Relaxed structures from a DFT study of an ordered monolayer of the carboxylic acid C7H6O2 (R-COOH → RCOO* + H*, R = phenyl, H* on a surface anion) on bare Cu2O(111)

They can include metastable forms, forms that only their symmetry keeps from distorting, and reference structures, such as a clean host or a free molecule. Many lattices were held, and may come from another functional. Learned potentials proposed many of the starting structures, and made any amorphous part.

A slab (21 C, 32 Cu, 18 H and 22 O atoms), relaxed in rev-vdW-DF2 with the first 24 atoms held:
93
Lattice="0 10.3618 0 -5.9824 0 0 0 0 36" pbc="T T F"
O -2.482 1.739 1
O -5.474 6.92 1
Cu -1.04 2.603 1.627
Cu -4.031 7.784 1.627
Cu -2.604 0.077 1.687
Cu -3.858 2.662 1.716
Cu -5.595 5.258 1.687
Cu -0.867 7.843 1.716
O -5.477 3.472 2.111
O -2.486 8.653 2.111
Cu -2.011 4.684 2.224
Cu -5.002 9.865 2.224
O -0.15 0.395 3.472
O -3.141 5.576 3.472
Cu -5.933 3.676 3.914
Cu -2.941 8.857 3.914
Cu -4.649 1.229 4.211
Cu -1.657 1.218 4.158
Cu -4.649 6.399 4.158
Cu -1.658 6.41 4.211
Cu -3.211 3.872 4.253
Cu -0.219 9.053 4.253
O -3.14 2.11 4.836
O -0.149 7.291 4.836
O -0.264 3.879 5.749
O -3.25 8.986 5.758
Cu -4.711 9.894 6.503
Cu -1.771 9.88 6.474
Cu -3.237 7.296 6.568
Cu -3.217 2.144 6.683
Cu -0.28 2.233 6.652
Cu -4.796 4.634 6.669
Cu -1.684 4.686 6.664
Cu -0.171 7.243 6.686
O -0.263 0.419 7.105
O -3.255 5.537 7.226
O -3.275 2.232 8.503
O -0.159 7.202 8.518
Cu -0.247 5.233 8.79
Cu -3.194 0.427 8.854
Cu -0.301 0.63 8.938
Cu -5.059 2.977 8.856
Cu -1.576 3.122 8.939
Cu -4.614 8.189 8.914
Cu -1.678 8.181 8.887
Cu -3.072 5.393 9.047
O -3.123 9.093 9.549
O -0.23 0.689 10.774
O -5.881 5.323 10.79
O -5.02 2.624 10.913
O -2.976 5.343 10.883
O -1.838 3.375 10.984
H -3.206 9.081 10.999
H -5.373 4.543 11.111
H -5.461 6.176 11.101
C -5.573 1.596 11.424
C -2.376 4.387 11.513
O -5.089 7.762 11.468
O -3.346 9.067 12.055
C -4.4 8.329 12.341
C -5.502 1.379 12.895
H -1.475 0.463 12.989
C -2.365 4.533 13.002
H -3.515 2.198 13.068
H -4.343 5.401 13.092
H -0.379 3.721 13.228
H -0.708 7.421 13.404
C -0.608 0.8 13.564
C -4.368 1.786 13.609
C -1.253 4.116 13.745
C -3.48 5.061 13.666
C -4.722 8.22 13.79
C -5.969 7.708 14.175
H -2.823 8.994 14.447
C -3.79 8.601 14.764
C -0.579 0.691 14.953
C -4.336 1.645 14.995
C -1.266 4.206 15.136
C -3.503 5.124 15.058
H -1.437 0.268 15.482
H -3.447 1.958 15.547
C -0.298 7.586 15.529
H -4.388 5.515 15.563
C -5.44 1.117 15.669
H -0.39 3.883 15.702
C -2.398 4.693 15.796
H -1.272 7.191 15.823
C -4.099 8.46 16.115
C -5.345 7.957 16.499
H -5.42 1.023 16.758
H -2.417 4.742 16.888
H -3.367 8.75 16.874
H -5.589 7.853 17.56

A slab (21 C, 32 Cu, 18 H and 22 O atoms), relaxed in rev-vdW-DF2 with the first 24 atoms held:
93
Lattice="0 10.3618 0 -5.9824 0 0 0 0 36" pbc="T T F"
O -2.482 1.739 1
O -5.474 6.92 1
Cu -1.04 2.603 1.627
Cu -4.031 7.784 1.627
Cu -2.604 0.077 1.687
Cu -3.858 2.662 1.716
Cu -5.595 5.258 1.687
Cu -0.867 7.843 1.716
O -5.477 3.472 2.111
O -2.486 8.653 2.111
Cu -2.011 4.684 2.224
Cu -5.002 9.865 2.224
O -0.15 0.395 3.472
O -3.141 5.576 3.472
Cu -5.933 3.676 3.914
Cu -2.941 8.857 3.914
Cu -4.649 1.229 4.211
Cu -1.657 1.218 4.158
Cu -4.649 6.399 4.158
Cu -1.658 6.41 4.211
Cu -3.211 3.872 4.253
Cu -0.219 9.053 4.253
O -3.14 2.11 4.836
O -0.149 7.291 4.836
O -0.277 3.85 5.751
O -3.219 9.001 5.777
Cu -4.693 9.891 6.541
Cu -1.72 9.883 6.51
Cu -0.237 2.186 6.632
Cu -4.811 4.661 6.649
Cu -3.232 7.287 6.569
Cu -3.201 2.171 6.678
Cu -1.718 4.65 6.669
Cu -0.145 7.252 6.674
O -0.221 0.415 7.236
O -3.265 5.53 7.278
O -3.247 2.269 8.493
O -0.152 7.198 8.496
Cu -4.977 3.11 8.737
Cu -1.712 8.162 8.732
Cu -3.206 0.473 8.839
Cu -1.493 3.059 8.785
Cu -0.255 5.232 8.764
Cu -4.643 8.169 9.038
Cu -0.321 0.146 9.089
Cu -3.335 5.721 9.128
O -3.109 9.124 9.538
H -2.689 9.196 10.576
O -1.333 2.856 10.734
O -5.057 3.036 10.672
O -0.514 5.54 10.785
O -0.202 10.295 10.928
H -1.481 5.676 10.991
O -3.116 5.866 10.983
H -0.009 6.369 11.018
C -0.189 2.956 11.29
O -4.743 7.362 11.454
O -2.061 9.234 11.733
C -3.79 6.625 11.811
C -0.907 9.766 11.863
H -4.424 0.276 12.596
C -0.131 2.987 12.778
H -4.1 3.747 12.793
H -2.138 2.239 13.03
H -1.432 5.665 12.954
C -0.331 9.812 13.236
C -3.399 6.547 13.252
C -4.946 3.435 13.409
C -1.233 2.578 13.542
C -5.025 10.322 13.452
C -2.164 6.032 13.674
H -5.282 7.388 13.876
H -2.097 8.966 14.134
C -4.323 6.99 14.21
C -1.103 9.375 14.321
C -4.532 0.062 14.75
C -4.882 3.48 14.801
H -3.531 0.466 14.918
C -1.153 2.597 14.932
C -1.849 5.993 15.031
H -3.978 3.851 15.289
H -0.874 5.613 15.342
H -2.003 2.259 15.531
C -5.972 3.048 15.562
C -4.02 6.91 15.568
C -0.603 9.48 15.619
C -5.313 10.014 15.834
C -2.778 6.423 15.981
H -4.757 7.24 16.303
H -1.213 9.144 16.462
H -5.916 3.064 16.654
H -4.922 10.107 16.851
H -2.534 6.375 17.046

A slab (21 C, 32 Cu, 18 H and 22 O atoms), relaxed in rev-vdW-DF2 with the first 24 atoms held:
93
Lattice="0 10.3618 0 -5.9824 0 0 0 0 36" pbc="T T F"
O -2.482 1.739 1
O -5.474 6.92 1
Cu -1.04 2.603 1.627
Cu -4.031 7.784 1.627
Cu -2.604 0.077 1.687
Cu -3.858 2.662 1.716
Cu -5.595 5.258 1.687
Cu -0.867 7.843 1.716
O -5.477 3.472 2.111
O -2.486 8.653 2.111
Cu -2.011 4.684 2.224
Cu -5.002 9.865 2.224
O -0.15 0.395 3.472
O -3.141 5.576 3.472
Cu -5.933 3.676 3.914
Cu -2.941 8.857 3.914
Cu -4.649 1.229 4.211
Cu -1.657 1.218 4.158
Cu -4.649 6.399 4.158
Cu -1.658 6.41 4.211
Cu -3.211 3.872 4.253
Cu -0.219 9.053 4.253
O -3.14 2.11 4.836
O -0.149 7.291 4.836
O -0.234 3.838 5.783
O -3.216 9.001 5.785
Cu -0.215 2.127 6.548
Cu -4.691 9.876 6.524
Cu -4.726 4.688 6.555
Cu -1.715 4.695 6.561
Cu -3.212 7.308 6.589
Cu -1.737 9.858 6.559
Cu -3.166 2.048 6.679
Cu -0.18 7.317 6.659
O -0.216 0.376 7.213
O -3.222 5.563 7.277
O -3.178 2.021 8.52
O -0.244 7.34 8.483
Cu -0.224 5.499 8.743
Cu -4.707 2.946 8.968
Cu -1.807 8.202 8.969
Cu -0.193 0.41 9.065
Cu -1.703 2.98 9.083
Cu -3.29 5.427 9.137
Cu -4.696 8.143 9.102
Cu -3.092 0.327 9.315
O -0.182 3.867 9.722
O -3.243 8.914 9.956
H -5.973 4.228 10.642
O -0.017 0.486 10.903
H -3.077 8.714 10.941
O -3.119 5.195 10.979
O -2.163 1.128 11.32
O -0.869 7.32 11.459
C -0.988 0.861 11.684
O -5.254 5.297 11.747
H -0.133 6.644 11.662
C -3.995 5.127 11.913
O -2.603 8.324 12.429
C -1.486 7.792 12.537
H -1.557 4.125 12.58
H -4.55 1.575 12.719
H -4.935 8.59 12.992
C -0.604 0.96 13.126
C -3.49 4.795 13.275
C -5.291 1.352 13.494
C -2.199 4.274 13.45
H -2.543 0.323 13.798
C -0.766 7.746 13.834
C -5.438 8.241 13.896
C -1.545 0.637 14.111
H -5.326 5.379 14.242
C -4.322 4.98 14.389
C -1.751 3.936 14.725
C -4.956 1.443 14.845
H -0.756 3.508 14.852
H -2.433 6.92 14.927
C -1.418 7.314 14.994
H -3.958 1.781 15.132
C -4.8 8.337 15.131
H -3.797 8.765 15.181
C -1.19 0.682 15.458
C -3.862 4.661 15.666
C -5.889 1.096 15.827
C -2.579 4.133 15.833
H -1.916 0.396 16.224
C -0.751 7.363 16.217
C -5.44 7.89 16.289
H -4.515 4.817 16.529
H -2.222 3.864 16.832
H -5.612 1.143 16.884
H -1.248 6.996 17.118
H -4.929 7.954 17.253

A slab (32 Cu and 16 O atoms), relaxed in rev-vdW-DF2 with the first 24 atoms held:
48
Lattice="0 10.3618 0 -5.9824 0 0 0 0 36" pbc="T T F"
O -2.482 1.739 1
O -5.474 6.92 1
Cu -1.04 2.603 1.627
Cu -4.031 7.784 1.627
Cu -2.604 0.077 1.687
Cu -3.858 2.662 1.716
Cu -5.595 5.258 1.687
Cu -0.867 7.843 1.716
O -5.477 3.472 2.111
O -2.486 8.653 2.111
Cu -2.011 4.684 2.224
Cu -5.002 9.865 2.224
O -0.15 0.395 3.472
O -3.141 5.576 3.472
Cu -5.933 3.676 3.914
Cu -2.941 8.857 3.914
Cu -4.649 1.229 4.211
Cu -1.657 1.218 4.158
Cu -4.649 6.399 4.158
Cu -1.658 6.41 4.211
Cu -3.211 3.872 4.253
Cu -0.219 9.053 4.253
O -3.14 2.11 4.836
O -0.149 7.291 4.836
O -0.238 3.795 5.765
O -3.231 8.974 5.764
Cu -4.702 4.695 6.397
Cu -1.713 9.877 6.391
Cu -0.233 2.081 6.508
Cu -1.738 4.661 6.454
Cu -3.233 7.263 6.509
Cu -4.732 9.837 6.455
Cu -3.228 1.862 6.687
Cu -0.22 7.05 6.689
O -0.221 0.352 7.191
O -3.21 5.536 7.192
O -3.298 1.477 8.528
O -0.299 6.672 8.532
Cu -3.521 4.352 8.655
Cu -0.547 9.537 8.655
Cu -1.811 2.474 9.034
Cu -0.203 4.872 9.026
Cu -4.793 7.664 9.046
Cu -3.192 10.043 9.031
Cu -4.823 2.38 9.089
Cu -1.825 7.561 9.107
O -0.31 3.206 9.759
O -3.293 8.386 9.784

A slab (7 C, 16 Cu, 6 H and 10 O atoms), relaxed in rev-vdW-DF2 with the first 12 atoms held:
39
Lattice="2.9912 -5.1809 0 2.9912 5.1809 0 0 0 36" pbc="T T F"
O 3.5 1.739 1
Cu 1.951 -2.578 1.627
Cu 3.378 0.077 1.687
Cu 2.124 2.662 1.716
O 3.496 -1.709 2.111
Cu 0.98 -0.497 2.224
O 2.842 -4.786 3.472
Cu 3.041 -1.505 3.914
Cu 1.334 1.229 4.211
Cu 4.325 1.218 4.158
Cu 2.772 3.872 4.253
O 2.842 2.11 4.836
O 2.771 -1.359 5.782
Cu 2.784 -3.079 6.534
Cu 1.287 -0.503 6.543
Cu 4.264 -0.513 6.544
Cu 2.804 2.066 6.674
O 5.767 0.364 7.253
O 2.776 2.052 8.518
Cu 1.33 -2.193 8.924
Cu 4.223 -2.194 8.924
Cu 2.781 -4.577 9.105
Cu 2.781 0.283 9.077
O 2.777 -1.418 9.79
O 2.779 -4.592 10.969
H 2.763 -2.02 10.979
C 2.739 -3.836 11.984
O 2.74 -2.538 11.974
H 2.734 3.889 12.483
C 2.683 -4.486 13.32
C 2.684 4.475 13.402
H 2.617 -2.625 14.411
C 2.618 -3.714 14.49
C 2.619 3.851 14.646
H 2.618 2.76 14.707
C 2.552 -4.344 15.731
C 5.544 -0.559 15.811
H 2.499 -3.743 16.642
H 2.498 4.13 16.786

A slab (7 C, 16 Cu, 6 H and 10 O atoms), relaxed in rev-vdW-DF2 with the first 12 atoms held:
39
Lattice="2.9912 -5.1809 0 2.9912 5.1809 0 0 0 36" pbc="T T F"
O 3.5 1.739 1
Cu 1.951 -2.578 1.627
Cu 3.378 0.077 1.687
Cu 2.124 2.662 1.716
O 3.496 -1.709 2.111
Cu 0.98 -0.497 2.224
O 2.842 -4.786 3.472
Cu 3.041 -1.505 3.914
Cu 1.334 1.229 4.211
Cu 4.325 1.218 4.158
Cu 2.772 3.872 4.253
O 2.842 2.11 4.836
O 2.757 -1.366 5.788
Cu 1.277 -0.507 6.546
Cu 2.757 -3.071 6.566
Cu 4.242 -0.515 6.555
Cu 2.766 2.068 6.668
O 5.751 0.361 7.24
O 2.673 2.026 8.501
Cu 2.615 0.267 9.041
Cu 4.148 -2.287 9.069
Cu 5.763 0.333 9.098
Cu 4.213 2.805 9.185
O 2.703 -1.405 9.886
H 2.676 -1.439 10.869
O 5.566 0.063 10.926
O 4.157 1.806 11.332
C 4.596 0.651 11.569
C 3.939 -0.184 12.628
H 2.183 1.058 12.632
H 2.537 3.536 12.755
C 4.55 -1.342 13.138
C 2.657 0.178 13.07
C 1.997 -0.597 14.023
C 3.898 -2.091 14.119
H 0.988 -0.325 14.344
H 1.393 2.207 14.539
C 2.622 -1.726 14.558
H 2.108 -2.331 15.309

A slab (7 C, 16 Cu, 6 H and 10 O atoms), relaxed in rev-vdW-DF2 with the first 12 atoms held:
39
Lattice="2.9912 -5.1809 0 2.9912 5.1809 0 0 0 36" pbc="T T F"
O 3.5 1.739 1
Cu 1.951 -2.578 1.627
Cu 3.378 0.077 1.687
Cu 2.124 2.662 1.716
O 3.496 -1.709 2.111
Cu 0.98 -0.497 2.224
O 2.842 -4.786 3.472
Cu 3.041 -1.505 3.914
Cu 1.334 1.229 4.211
Cu 4.325 1.218 4.158
Cu 2.772 3.872 4.253
O 2.842 2.11 4.836
O 2.762 -1.354 5.779
Cu 2.769 -3.073 6.537
Cu 1.278 -0.498 6.541
Cu 4.252 -0.505 6.545
Cu 2.785 2.061 6.673
O 5.756 0.367 7.25
O 2.738 2.055 8.514
Cu 1.294 -2.187 8.899
Cu 4.185 -2.198 8.926
Cu 2.755 -4.579 9.103
Cu 2.734 0.288 9.071
O 2.737 -1.415 9.775
O 2.692 -4.594 10.964
H 2.653 -2.012 10.953
O 2.534 -2.534 11.944
C 2.531 -3.831 11.963
H 2.476 3.895 12.486
C 5.299 0.711 13.285
C 5.292 -0.689 13.384
H 2.086 -2.596 14.335
C 5.074 1.497 14.427
C 5.058 -1.298 14.614
H 2.056 2.792 14.687
C 4.833 -0.515 15.75
C 4.843 0.881 15.655
H 4.664 1.491 16.543
H 4.648 -0.994 16.714

A slab (16 Cu and 8 O atoms), relaxed in rev-vdW-DF2 with the first 12 atoms held:
24
Lattice="2.9912 -5.1809 0 2.9912 5.1809 0 0 0 36" pbc="T T F"
O 3.5 1.739 1
Cu 1.951 -2.578 1.627
Cu 3.378 0.077 1.687
Cu 2.124 2.662 1.716
O 3.496 -1.709 2.111
Cu 0.98 -0.497 2.224
O 2.842 -4.786 3.472
Cu 3.041 -1.505 3.914
Cu 1.334 1.229 4.211
Cu 4.325 1.218 4.158
Cu 2.772 3.872 4.253
O 2.842 2.11 4.836
O 2.788 -1.323 5.766
Cu 2.775 -3.08 6.408
Cu 4.275 -0.457 6.492
Cu 1.3 -0.441 6.458
Cu 2.959 2.242 6.693
O 2.788 -4.796 7.187
O 3.154 2.47 8.546
Cu 3.511 -3.942 8.73
Cu 1.769 -1.897 9.046
Cu 4.604 -1.835 9.105
Cu 3.042 0.687 9.056
O 3.157 -0.976 9.784
